Relaxed structures: Cu11Sb3 with Au on 11 of 22 Cu sites

The cell and atoms relaxed within their starting symmetry. The learned potential PET-MAD chose the sites of any additives.

The crystal (Au11Cu11Sb6), relaxed in r2SCAN:
28
Lattice="7.05 0.2535 -0.1264 1.0366 6.7397 -0.1065 1.8321 1.619 10.3769" pbc="T T T"
Au 5.63 4.793 -0.149
Sb 5.748 0.625 0.06
Au 3.895 2.608 0.162
Au 4.228 6.902 1.433
Au 7.328 3.363 1.596
Cu 6.632 5.877 2.245
Sb 4.617 3.762 2.684
Sb 0.752 0.469 2.759
Au 1.769 4.433 3.761
Au 4.663 1.221 3.867
Cu 3.874 6.011 3.929
Cu 6.807 2.793 4.079
Au 6.189 5.266 4.799
Au 2.057 1.674 5.028
Cu 3.829 3.656 5.422
Cu 7.858 7.243 5.402
Cu 8.383 4.283 6.15
Cu 5.386 7.591 6.331
Au 3.127 5.995 6.471
Au 6.101 2.84 6.559
Sb 6.555 5.6 7.627
Sb 2.441 2.212 7.835
Cu 8.438 7.598 7.93
Cu 4.345 4.255 8.109
Cu 9.027 5.081 8.444
Au 5.009 1.782 8.939
Sb 3.645 5.95 10.214
Cu 3.211 3.169 10.326
